Relaxed structures from a DFT study of Mn on Ga's site at the Ga core of the 90° Shockley partial in GaAs (F-43m)

They can include metastable forms and reference structures, such as a clean host or a free molecule. Learned potentials proposed many of the starting structures, and made any amorphous part.

The defect in the dipole's cell (As288Ga287Mn, net moment 4 μB), relaxed in r2SCAN:
576
Lattice="19.6274 -19.6999 0.0151 21.968 19.6999 -0.0305 0 0 16.0337" pbc="T T T"
As 15.683 -13.53 0.008
Ga 18.006 -12.708 0.009
As 10.981 -10.252 0.02
As 17.971 -10.248 0.007
Ga 20.292 -9.434 0.005
As 20.324 -6.975 0.006
As 27.201 -6.99 0.001
Ga 22.641 -6.154 0.003
Ga 29.504 -6.199 0.02
Ga 8.592 -6.126 0.015
As 8.505 -3.675 0.018
As 22.761 -3.693 0.002
As 29.56 -3.741 0.014
Ga 3.819 -2.865 0.01
Ga 18.18 -2.864 -0.002
Ga 25.079 -2.863 -0.006
As 3.492 -0.411 0.041
Ga 1.136 0.417 -0.001
As 35.449 2.828 0.002
As 7.655 2.882 -0.004
As 21.135 2.87 -0.003
As 14.36 3.009 -0.002
Ga 23.466 3.706 -0.006
Ga 37.762 3.713 -0.015
Ga 16.64 3.755 0.008
As 30.602 6.105 0.03
As 16.714 6.191 0.01
As 23.579 6.161 -0.002
Ga 12.142 6.994 -0.014
Ga 19.006 6.994 0.002
Ga 25.909 6.974 0.002
Ga 32.94 6.96 -0.001
As 12.135 9.423 -0.007
As 19.026 9.441 0.004
As 25.945 9.434 -0.002
Ga 14.432 10.212 0.03
Ga 21.322 10.267 -0.005
Ga 28.27 10.257 0.009
As 21.283 12.723 -0.01
As 28.244 12.719 -0.006
Ga 16.689 13.467 -0.008
Ga 23.587 13.546 -0.014
As 23.48 16.002 -0.025
Ga 18.85 16.801 -0.022
Ga 7.939 0.402 0.09
Ga 30.586 3.62 0.085
As 14.405 12.65 0.071
Ga 31.87 -3.014 0.216
Ga 13.865 0.628 0.282
As 32.428 -0.625 0.724
Ga 11.646 0.612 1.371
As 34.723 -0.613 1.74
As 12.253 -3.587 1.873
Ga 24.318 0.426 1.931
As 10.976 2.943 1.914
As 16.989 -16.815 2.007
Ga 19.296 -15.985 2.009
As 19.176 -13.533 2.009
As 26.048 -13.504 1.99
Ga 14.475 -12.742 2.014
Ga 21.483 -12.716 2.005
As 14.467 -10.259 2.006
As 21.442 -10.261 2.006
As 28.304 -10.246 1.996
Ga 30.615 -9.501 2.006
Ga 9.818 -9.391 2.029
Ga 16.803 -9.43 2.013
Ga 23.745 -9.438 2.004
As 30.604 -7.075 2.011
As 16.838 -6.961 2.016
As 23.769 -6.984 2.006
As 9.83 -6.902 2.015
Ga 19.176 -6.15 2.011
Ga 26.072 -6.174 2.002
Ga 12.184 -6.062 1.951
As 5.024 -3.673 2.026
As 19.3 -3.689 2.014
As 26.163 -3.716 2
Ga 35.105 -3.032 2.008
Ga 21.638 -2.858 2.002
Ga 28.466 -2.931 2.014
Ga 14.689 -2.808 1.984
As 28.785 -0.473 1.95
As 21.961 -0.409 1.98
Ga 17.498 0.411 2.034
Ga 39.284 0.433 1.96
As 4.243 2.872 1.997
As 17.718 2.869 2.009
As 24.633 2.873 1.987
Ga 34.158 3.575 2.007
Ga 20.019 3.699 2.007
Ga 27.006 3.67 1.998
Ga 6.497 3.756 1.96
Ga 13.218 3.826 1.978
As 27.087 6.139 2
As 34.103 6.075 1.993
As 13.274 6.245 2.008
As 20.129 6.154 2.006
Ga 29.436 6.943 2.04
Ga 8.702 7.025 1.958
Ga 15.577 6.989 2.014
Ga 22.435 6.987 2.004
As 15.583 9.425 2.029
As 22.472 9.445 2.002
As 29.463 9.43 2.013
Ga 17.872 10.243 2.009
Ga 24.786 10.27 2.001
As 17.833 12.691 2.007
As 24.76 12.731 1.995
Ga 20.118 13.526 1.995
Ga 27.078 13.566 2
As 20.007 15.98 1.981
Ga 22.288 16.818 1.976
As 21.975 19.277 1.965
Ga 32.89 -6.299 2.117
Ga 7.345 -2.796 2.058
As 15.209 -0.396 2.058
Ga 4.639 0.422 2.061
As 31.709 2.773 2.138
As 32.853 -3.868 2.241
As 7.007 -0.345 2.2
Ga 31.03 0.399 2.453
As 11.782 -0.368 3.668
Ga 11.198 -2.754 3.921
As 38.082 -0.427 3.905
Ga 27.638 0.406 3.905
Ga 35.697 0.417 3.876
Ga 9.861 3.81 3.933
As 9.847 6.241 3.949
As 20.442 -16.823 4.015
Ga 22.734 -15.994 4.017
As 15.681 -13.541 4.012
As 22.62 -13.544 4.013
Ga 18.005 -12.717 4.012
Ga 24.911 -12.721 4.008
As 10.984 -10.265 4.025
As 17.973 -10.257 4.012
As 24.866 -10.275 4.01
Ga 27.158 -9.471 4.003
Ga 13.308 -9.393 4.007
Ga 20.293 -9.44 4.011
As 20.326 -6.982 4.011
As 27.155 -7.039 4.009
As 13.328 -6.907 3.988
Ga 29.465 -6.331 4.014
Ga 22.64 -6.156 4.008
Ga 15.683 -6.11 4.022
Ga 8.675 -6.003 4.023
As 29.457 -3.916 4.003
As 36.237 -3.765 4.031
As 22.755 -3.699 4.005
As 15.781 -3.644 4.033
As 8.703 -3.495 4.025
Ga 3.781 -2.88 4.014
Ga 25.069 -2.875 4
Ga 18.162 -2.849 4.021
As 3.431 -0.426 4.007
As 25.336 -0.421 3.976
Ga 1.12 0.421 3.989
Ga 20.872 0.42 4.024
As 28.146 2.829 4.025
As 14.292 2.873 3.963
As 21.156 2.872 4.006
As 35.421 2.859 3.994
As 7.577 3.003 3.987
Ga 16.585 3.685 4.006
Ga 23.486 3.703 3.997
Ga 37.761 3.701 3.975
As 16.683 6.141 4.015
As 23.596 6.165 4.002
Ga 32.942 6.943 4.007
Ga 12.138 7.022 4.007
Ga 18.981 6.962 4.008
Ga 25.926 6.988 4.002
As 12.129 9.449 4.013
As 19.011 9.414 4.009
As 25.97 9.457 4
Ga 14.439 10.197 4.04
Ga 21.308 10.25 4.006
Ga 28.301 10.3 4.009
As 21.27 12.706 4
As 28.308 12.784 3.997
Ga 16.688 13.484 4.019
Ga 23.571 13.531 3.995
As 23.453 15.985 3.984
Ga 18.852 16.82 3.978
As 18.526 -0.407 4.076
Ga 14.074 0.4 4.056
Ga 30.568 3.611 4.132
As 30.596 6.097 4.072
As 14.422 12.626 4.08
Ga 31.666 -3.041 4.244
Ga 8.071 0.611 4.26
As 31.15 -0.637 4.772
Ga 10.303 0.601 5.309
As 28.846 -0.62 5.763
As 34.78 -0.478 5.925
Ga 39.247 0.421 5.925
As 10.942 2.921 5.909
As 16.963 -16.823 6.015
Ga 19.277 -15.995 6.019
As 19.164 -13.54 6.021
As 26.046 -13.504 6.025
Ga 14.513 -12.703 6.019
Ga 21.473 -12.723 6.02
As 21.432 -10.267 6.019
As 28.308 -10.254 6.005
As 14.489 -10.237 6.008
Ga 30.609 -9.48 6.032
Ga 9.819 -9.397 6.027
Ga 16.819 -9.422 6.017
Ga 23.735 -9.447 6.014
As 30.602 -7.05 6.041
As 16.854 -6.962 6.014
As 23.754 -6.996 6.016
As 9.83 -6.907 6.024
Ga 19.188 -6.151 6.017
Ga 26.057 -6.202 6.016
Ga 12.178 -6.057 6.01
As 26.123 -3.755 6.014
As 4.998 -3.703 6.009
As 19.313 -3.695 6.016
As 12.233 -3.571 6.011
Ga 28.422 -3.025 5.988
Ga 21.648 -2.864 6.014
Ga 35.079 -2.942 6.018
Ga 7.305 -2.814 6.002
As 21.974 -0.416 6.028
Ga 4.466 0.413 6.037
Ga 24.295 0.438 6.004
As 4.235 2.876 6.008
As 17.701 2.866 6.015
As 24.616 2.882 6.012
Ga 13.232 3.714 5.973
Ga 20.015 3.688 6.007
Ga 26.973 3.698 6.003
Ga 34.238 3.691 6.037
Ga 6.499 3.756 6.014
As 20.124 6.147 6.011
As 13.257 6.165 5.993
As 27.076 6.159 6.014
As 34.158 6.152 6.01
Ga 8.708 7.008 5.967
Ga 15.554 6.959 6.02
Ga 22.434 6.976 6.006
Ga 29.42 6.971 6.048
As 15.574 9.402 6.04
As 22.469 9.434 6.007
As 29.457 9.447 6.021
Ga 17.867 10.221 6.013
Ga 24.783 10.256 6.004
As 17.837 12.667 6.011
As 24.75 12.714 5.997
Ga 20.115 13.528 6.001
Ga 27.066 13.543 5.994
As 20.003 15.986 5.988
Ga 22.284 16.824 5.986
As 21.969 19.284 5.958
Ga 32.898 -6.288 6.094
Ga 14.644 -2.785 6.06
As 6.744 -0.404 6.058
Ga 17.337 0.42 6.075
As 32.866 -3.854 6.173
As 14.954 -0.336 6.196
As 31.91 2.825 6.151
Ga 32.551 0.444 6.458
As 10.172 -0.406 7.591
Ga 10.816 -2.785 7.913
As 25.5 -0.42 7.943
Ga 27.893 0.419 7.9
Ga 35.931 0.392 7.883
Ga 9.875 3.78 7.923
As 20.438 -16.825 8.025
Ga 22.732 -15.997 8.026
As 15.683 -13.531 8.028
As 22.628 -13.54 8.024
Ga 18.006 -12.709 8.029
Ga 24.913 -12.688 8.022
As 10.982 -10.255 8.036
As 17.971 -10.249 8.027
As 24.882 -10.242 8.021
Ga 13.316 -9.418 8.015
Ga 20.291 -9.434 8.025
Ga 27.184 -9.439 8.012
As 20.324 -6.975 8.026
As 27.2 -6.99 8.02
As 13.355 -6.946 7.993
Ga 22.641 -6.154 8.023
Ga 29.503 -6.199 8.037
Ga 8.595 -6.126 8.027
Ga 15.702 -6.136 8.022
As 36.227 -3.793 8.005
As 8.503 -3.671 8.019
As 15.824 -3.679 8.024
As 22.761 -3.693 8.022
As 29.56 -3.741 8.03
Ga 3.806 -2.871 8.023
Ga 18.183 -2.866 8.025
Ga 25.079 -2.863 8.014
As 18.508 -0.42 8.042
As 38.227 -0.435 7.965
Ga 1.101 0.415 8.029
Ga 7.896 0.395 8.032
Ga 20.835 0.421 8.015
As 35.448 2.827 8.02
As 7.636 2.875 7.988
As 21.135 2.869 8.019
As 28.184 2.857 7.984
As 14.367 3.006 8.007
Ga 23.467 3.706 8.014
Ga 37.761 3.712 8.004
Ga 16.646 3.754 8.017
As 30.602 6.104 8.047
As 9.841 6.211 7.963
As 16.712 6.189 8.024
As 23.58 6.161 8.016
Ga 12.139 6.983 7.993
Ga 19.004 6.992 8.016
Ga 25.909 6.974 8.019
Ga 32.94 6.957 8.015
As 12.133 9.414 8.005
As 19.023 9.438 8.021
As 25.946 9.434 8.015
Ga 14.429 10.206 8.044
Ga 21.319 10.264 8.011
Ga 28.271 10.256 8.025
As 21.279 12.719 8.006
As 28.245 12.72 8.007
Ga 16.687 13.465 8.008
Ga 23.581 13.541 8.002
As 23.469 15.996 7.991
Ga 18.849 16.8 7.996
As 3.439 -0.42 8.074
Ga 30.586 3.62 8.102
As 14.403 12.646 8.086
Ga 31.87 -3.014 8.232
Ga 13.895 0.623 8.254
As 32.429 -0.625 8.74
Ga 11.633 0.628 9.211
As 34.722 -0.615 9.758
As 12.228 -3.572 9.88
As 10.984 2.937 9.898
As 16.988 -16.816 10.027
Ga 19.294 -15.985 10.031
As 19.175 -13.533 10.029
As 26.057 -13.521 10.01
Ga 14.474 -12.742 10.033
Ga 21.482 -12.716 10.027
As 14.467 -10.261 10.028
As 21.442 -10.261 10.025
As 28.309 -10.263 10.01
Ga 30.615 -9.506 10.02
Ga 9.817 -9.394 10.043
Ga 16.802 -9.431 10.033
Ga 23.745 -9.437 10.027
As 30.604 -7.079 10.026
As 16.839 -6.963 10.04
As 23.77 -6.984 10.025
As 9.828 -6.906 10.027
Ga 19.176 -6.151 10.032
Ga 26.073 -6.175 10.021
Ga 12.177 -6.053 9.961
As 5.015 -3.683 10.035
As 19.3 -3.691 10.039
As 26.164 -3.717 10.017
Ga 35.104 -3.034 10.025
Ga 21.637 -2.859 10.023
Ga 28.467 -2.932 10.031
Ga 14.663 -2.803 10.003
As 28.787 -0.474 9.967
As 21.963 -0.411 10.008
Ga 24.319 0.426 9.954
Ga 39.278 0.432 9.988
As 4.255 2.872 10.014
As 17.702 2.868 10.029
As 24.633 2.872 10.007
Ga 34.157 3.575 10.025
Ga 6.521 3.734 9.982
Ga 20.009 3.695 10.026
Ga 27.006 3.67 10.016
Ga 13.22 3.83 9.982
As 27.087 6.138 10.018
As 34.103 6.075 10.011
As 13.272 6.247 10.018
As 20.123 6.151 10.022
Ga 8.713 7.003 9.972
Ga 15.576 6.988 10.029
Ga 22.431 6.984 10.021
As 15.582 9.424 10.044
As 22.469 9.442 10.018
As 29.462 9.428 10.03
Ga 17.871 10.242 10.026
Ga 24.783 10.266 10.017
As 17.832 12.69 10.024
As 24.756 12.726 10.01
Ga 20.117 13.525 10.013
Ga 27.074 13.558 10.013
As 20.006 15.978 10
Ga 22.287 16.817 9.996
As 21.966 19.274 10.001
Ga 32.889 -6.301 10.133
Ga 7.337 -2.825 10.06
As 6.999 -0.374 10.149
As 15.133 -0.384 10.108
Ga 4.624 0.421 10.061
Ga 17.444 0.413 10.069
Ga 29.435 6.942 10.057
As 31.709 2.773 10.155
As 32.853 -3.87 10.257
Ga 31.032 0.399 10.47
As 11.54 -0.325 11.53
Ga 11.142 -2.738 11.923
As 38.078 -0.428 11.929
Ga 27.642 0.406 11.921
Ga 35.694 0.417 11.895
As 20.452 -16.824 12.032
Ga 22.746 -15.997 12.035
As 15.68 -13.542 12.031
As 22.627 -13.547 12.03
Ga 18.004 -12.717 12.031
Ga 24.921 -12.731 12.026
As 10.982 -10.263 12.042
As 17.973 -10.258 12.031
As 24.871 -10.283 12.027
Ga 27.163 -9.479 12.017
Ga 13.304 -9.384 12.023
Ga 20.293 -9.441 12.029
As 20.327 -6.984 12.029
As 27.158 -7.045 12.024
As 13.32 -6.895 12.003
Ga 29.466 -6.334 12.03
Ga 22.64 -6.156 12.026
Ga 15.676 -6.104 12.039
Ga 8.666 -6.022 12.036
As 29.458 -3.918 12.019
As 36.237 -3.765 12.048
As 22.757 -3.7 12.022
As 8.682 -3.522 12.033
Ga 3.792 -2.882 12.033
Ga 25.071 -2.876 12.017
Ga 18.148 -2.848 12.038
As 3.462 -0.426 12.032
As 25.342 -0.422 11.992
Ga 1.14 0.421 12.012
Ga 20.852 0.42 12.042
As 28.147 2.829 12.042
As 14.256 2.89 11.988
As 21.147 2.87 12.024
As 35.419 2.859 12.012
As 7.637 2.965 12
Ga 16.563 3.683 12.025
Ga 23.48 3.701 12.015
Ga 37.759 3.701 11.993
Ga 9.919 3.779 11.966
As 16.676 6.14 12.033
As 9.86 6.219 11.964
As 23.592 6.162 12.019
Ga 32.941 6.945 12.024
Ga 12.141 7.024 12.023
Ga 18.976 6.96 12.025
Ga 25.922 6.985 12.019
As 19.01 9.414 12.025
As 12.13 9.45 12.027
As 25.966 9.454 12.017
Ga 21.307 10.25 12.022
Ga 28.297 10.294 12.026
As 21.272 12.706 12.017
As 28.3 12.776 12.013
Ga 16.688 13.484 12.036
Ga 23.574 13.531 12.012
As 23.46 15.986 12.001
Ga 18.852 16.82 11.996
As 15.764 -3.637 12.052
As 18.497 -0.404 12.097
Ga 13.892 0.429 12.065
Ga 8.145 0.55 12.143
Ga 30.569 3.612 12.149
As 30.596 6.097 12.089
Ga 14.44 10.198 12.057
As 14.422 12.627 12.097
Ga 31.667 -3.042 12.261
As 31.151 -0.638 12.788
Mn 10.405 0.553 13.481
As 28.848 -0.622 13.78
As 34.776 -0.478 13.942
Ga 39.255 0.422 13.942
As 16.966 -16.823 14.031
Ga 19.281 -15.996 14.033
As 19.166 -13.541 14.037
As 26.063 -13.526 14.035
Ga 14.511 -12.7 14.035
Ga 21.476 -12.725 14.035
As 21.434 -10.269 14.035
As 28.312 -10.262 14.02
As 14.486 -10.233 14.022
Ga 30.611 -9.481 14.049
Ga 9.817 -9.395 14.045
Ga 16.817 -9.421 14.032
Ga 23.737 -9.448 14.027
As 16.852 -6.961 14.027
As 23.756 -6.997 14.031
As 9.825 -6.906 14.042
Ga 19.186 -6.151 14.031
Ga 26.059 -6.204 14.03
Ga 12.165 -6.035 14.02
As 26.125 -3.757 14.03
As 5.013 -3.693 14.03
As 19.31 -3.696 14.027
As 12.196 -3.543 14.025
Ga 28.423 -3.026 14.004
Ga 21.646 -2.865 14.027
Ga 35.078 -2.942 14.035
Ga 7.33 -2.821 14.026
As 21.976 -0.418 14.034
Ga 4.553 0.417 14.037
Ga 24.296 0.438 14.015
As 4.26 2.873 14.021
As 10.967 2.936 13.978
As 17.683 2.865 14.032
As 24.616 2.882 14.027
Ga 6.535 3.725 14.032
Ga 20.003 3.686 14.023
Ga 26.973 3.698 14.019
Ga 13.228 3.759 14.009
As 20.12 6.146 14.028
As 13.268 6.197 14.017
As 27.076 6.158 14.031
As 34.156 6.154 14.027
Ga 8.721 6.998 13.981
Ga 15.564 6.974 14.04
Ga 22.431 6.976 14.022
As 22.469 9.435 14.024
As 29.456 9.447 14.038
Ga 17.873 10.227 14.03
Ga 24.784 10.258 14.021
As 17.842 12.673 14.028
As 24.755 12.719 14.015
Ga 20.119 13.532 14.018
Ga 27.072 13.549 14.013
As 20.009 15.99 14.005
Ga 22.292 16.826 14.004
As 21.981 19.285 13.975
As 30.603 -7.051 14.058
Ga 32.898 -6.289 14.111
Ga 14.61 -2.77 14.071
As 6.877 -0.385 14.07
Ga 17.274 0.423 14.081
Ga 34.237 3.692 14.054
Ga 29.42 6.971 14.065
As 15.58 9.413 14.059
As 32.866 -3.855 14.19
As 14.859 -0.315 14.195
As 31.909 2.826 14.168
Ga 32.55 0.444 14.476
As 10.208 -0.42 15.783
Ga 27.893 0.419 15.915
Ga 35.931 0.393 15.897
As 20.445 -16.826 16.036
Ga 22.739 -16 16.036
As 22.633 -13.543 16.036
Ga 24.918 -12.69 16.025
As 24.883 -10.244 16.03
Ga 13.314 -9.41 16.028
Ga 27.185 -9.438 16.023
As 13.349 -6.937 16.002
Ga 15.698 -6.132 16.032
As 36.228 -3.791 16.022
As 15.819 -3.675 16.021
Ga 10.814 -2.787 15.985
As 18.508 -0.419 16.023
As 25.5 -0.421 15.956
As 38.227 -0.435 15.977
Ga 20.835 0.421 16.013
As 28.184 2.857 16
Ga 9.893 3.805 15.962
As 9.842 6.231 15.997
